Relaxed structures from a DFT study of Si on P's site at the intrinsic stacking fault on (111) in AlP (F-43m)

They can include metastable forms, forms that only their symmetry keeps from distorting, and reference structures, such as a clean host or a free molecule. Many lattices were held, and may come from another functional. Learned potentials proposed many of the starting structures, and made any amorphous part.

A periodic cell with the fault and a point defect at one site (96 Al, 95 P and 1 Si atoms, charge -1), relaxed in r2SCAN:
192
Lattice="11.6084 -6.7021 0 0 13.4042 0 0 0 25.2968" pbc="T T T"
P 5.811 -3.351 2.359
P 9.679 -3.352 2.356
P 3.891 -0.011 2.377
P 7.744 -0.004 2.359
P 5.801 3.35 2.355
P 1.936 3.376 2.377
P 9.669 3.351 2.359
P 0.003 6.709 2.36
P 3.868 6.709 2.359
P 7.736 6.699 2.359
P 11.589 6.691 2.377
P 1.936 10.059 2.356
Al 7.744 -4.47 3.14
Al 1.936 -1.105 3.135
Al 9.679 -1.118 3.14
Al 0.01 2.23 3.135
Al 3.861 2.23 3.135
Al 7.736 2.232 3.139
Al 5.8 5.584 3.139
Al 0 8.943 3.14
Al 3.871 8.942 3.139
Al 5.811 -1.119 3.158
Al 1.936 5.593 3.158
Al 9.669 5.583 3.158
P 7.742 -4.47 5.517
P 1.936 -1.118 5.516
P 5.814 -1.122 5.531
P 9.677 -1.118 5.517
P 0.001 2.234 5.516
P 3.87 2.234 5.516
P 7.737 2.232 5.517
P 1.935 5.595 5.532
P 5.802 5.584 5.517
P 9.666 5.58 5.531
P 0 8.939 5.517
P 3.87 8.939 5.517
Al 9.677 -5.586 6.304
Al 3.87 -2.232 6.303
Al 7.746 -2.238 6.308
Al 1.935 1.117 6.3
Al 5.803 1.116 6.303
Al 9.674 1.117 6.3
Al 0.003 4.467 6.304
Al 3.868 4.466 6.303
Al 7.733 4.464 6.308
Al 1.935 7.827 6.308
Al 5.805 7.819 6.3
Al 0.001 11.173 6.303
P 9.674 -5.586 8.677
P 3.87 -2.235 8.677
P 7.743 -2.237 8.68
P 1.935 1.116 8.675
P 5.804 1.116 8.677
P 9.674 1.116 8.674
P 0 4.467 8.677
P 3.869 4.467 8.677
P 7.736 4.465 8.68
P 1.935 7.822 8.68
P 5.804 7.818 8.673
P 0 11.169 8.677
Al 5.805 -3.352 9.469
Al 9.676 -3.353 9.473
Al 0.001 -0.001 9.469
Al 3.869 -0.001 9.469
Al 7.74 -0.001 9.469
Al 1.935 3.35 9.469
Al 5.802 3.349 9.473
Al 9.674 3.35 9.469
Al 0 6.702 9.469
Al 3.87 6.702 9.469
Al 7.739 6.701 9.469
Al 1.935 10.055 9.473
P 9.674 -3.352 11.849
P 0 -0.001 11.847
P 3.869 -0.001 11.846
P 7.739 0 11.846
P 11.607 -0.001 11.846
P 1.934 3.35 11.846
P 5.804 3.35 11.849
P 9.674 3.349 11.846
P 3.87 6.701 11.846
P 7.738 6.702 11.846
P 1.934 10.052 11.849
P 5.804 10.051 11.846
Al 3.87 -2.235 12.641
Al 7.737 -2.234 12.64
Al 1.934 1.116 12.642
Al 5.804 1.115 12.641
Al 9.673 1.116 12.644
Al 0 4.468 12.642
Al 3.869 4.468 12.642
Al 7.74 4.468 12.64
Al 11.607 4.467 12.642
Al 1.934 7.816 12.64
Al 5.804 7.818 12.644
Al 9.673 7.817 12.642
P 9.672 -5.585 15.015
P 3.869 -2.235 15.015
P 7.734 -2.231 15.013
P 11.607 -2.234 15.015
P 1.934 1.117 15.016
P 5.804 1.117 15.015
P 9.673 1.117 15.019
P 3.869 4.468 15.015
P 7.743 4.471 15.013
P 1.934 7.814 15.013
P 5.804 7.819 15.019
P -0.001 11.169 15.015
Al 11.607 -6.703 15.808
Al 5.802 -3.35 15.811
Al 9.668 -3.348 15.801
Al 3.87 0 15.808
Al 7.737 0.001 15.811
Al 1.934 3.352 15.808
Al 5.809 3.354 15.801
Al 9.674 3.352 15.811
Al -0.001 6.701 15.811
Al 3.869 6.701 15.811
Al 7.739 6.703 15.811
Al 1.934 10.048 15.801
P 5.802 -3.349 18.177
P 9.665 -3.345 18.162
P 0 0.002 18.17
P 3.869 0.002 18.17
P 7.737 0.003 18.177
P 1.934 3.352 18.17
P 5.813 3.357 18.161
P 9.675 3.353 18.177
P -0.001 6.701 18.177
P 3.869 6.701 18.177
P 7.74 6.705 18.177
P 1.934 10.044 18.161
Al 7.738 -4.465 18.971
Al 11.597 -4.461 18.959
Al 5.8 -1.114 18.974
Al 9.671 -1.116 18.971
Al 3.88 2.242 18.959
Al 7.739 2.238 18.97
Al 1.934 5.582 18.974
Al 5.806 5.586 18.97
Al 9.677 5.588 18.974
Al 0.001 8.936 18.971
Al 3.867 8.936 18.971
Al 1.934 12.276 18.959
P 7.74 -4.466 21.336
P 11.6 -4.461 21.307
P 5.801 -1.113 21.339
P 9.674 -1.116 21.336
P 3.878 2.241 21.306
P 7.738 2.237 21.335
P 1.935 5.584 21.339
P 5.804 5.586 21.335
P 9.677 5.589 21.339
P 0.001 8.939 21.336
P 3.869 8.939 21.336
P 1.935 12.28 21.307
Al 9.683 -5.577 22.134
Al 3.861 -2.227 22.134
Al 7.737 -2.231 22.129
Al 1.935 1.119 22.118
Al 5.796 1.125 22.133
Al 9.674 1.119 22.126
Al 0 4.46 22.134
Al 3.87 4.46 22.134
Al 7.741 4.472 22.129
Al 1.935 7.819 22.129
Al 5.804 7.821 22.126
Al 0.009 11.177 22.134
P 7.745 -2.235 24.498
P 11.603 -2.205 24.501
Si 1.935 1.119 24.497
P 5.831 1.111 24.5
P 9.674 1.119 24.494
P 3.876 4.497 24.5
P 7.734 4.467 24.498
P 11.589 4.452 24.501
P 1.936 7.828 24.498
P 5.805 7.821 24.494
P 9.648 7.814 24.5
P 3.89 11.153 24.501
Al 9.685 -3.355 25.274
Al 3.876 -0.002 25.285
Al 7.75 0 25.278
Al 11.606 0.013 25.278
Al 5.794 3.347 25.274
Al 9.667 3.345 25.278
Al 1.935 3.36 25.285
Al 3.874 6.714 25.278
Al 7.729 6.702 25.278
Al 11.603 6.701 25.285
Al 5.812 10.047 25.278
Al 1.935 10.068 25.274
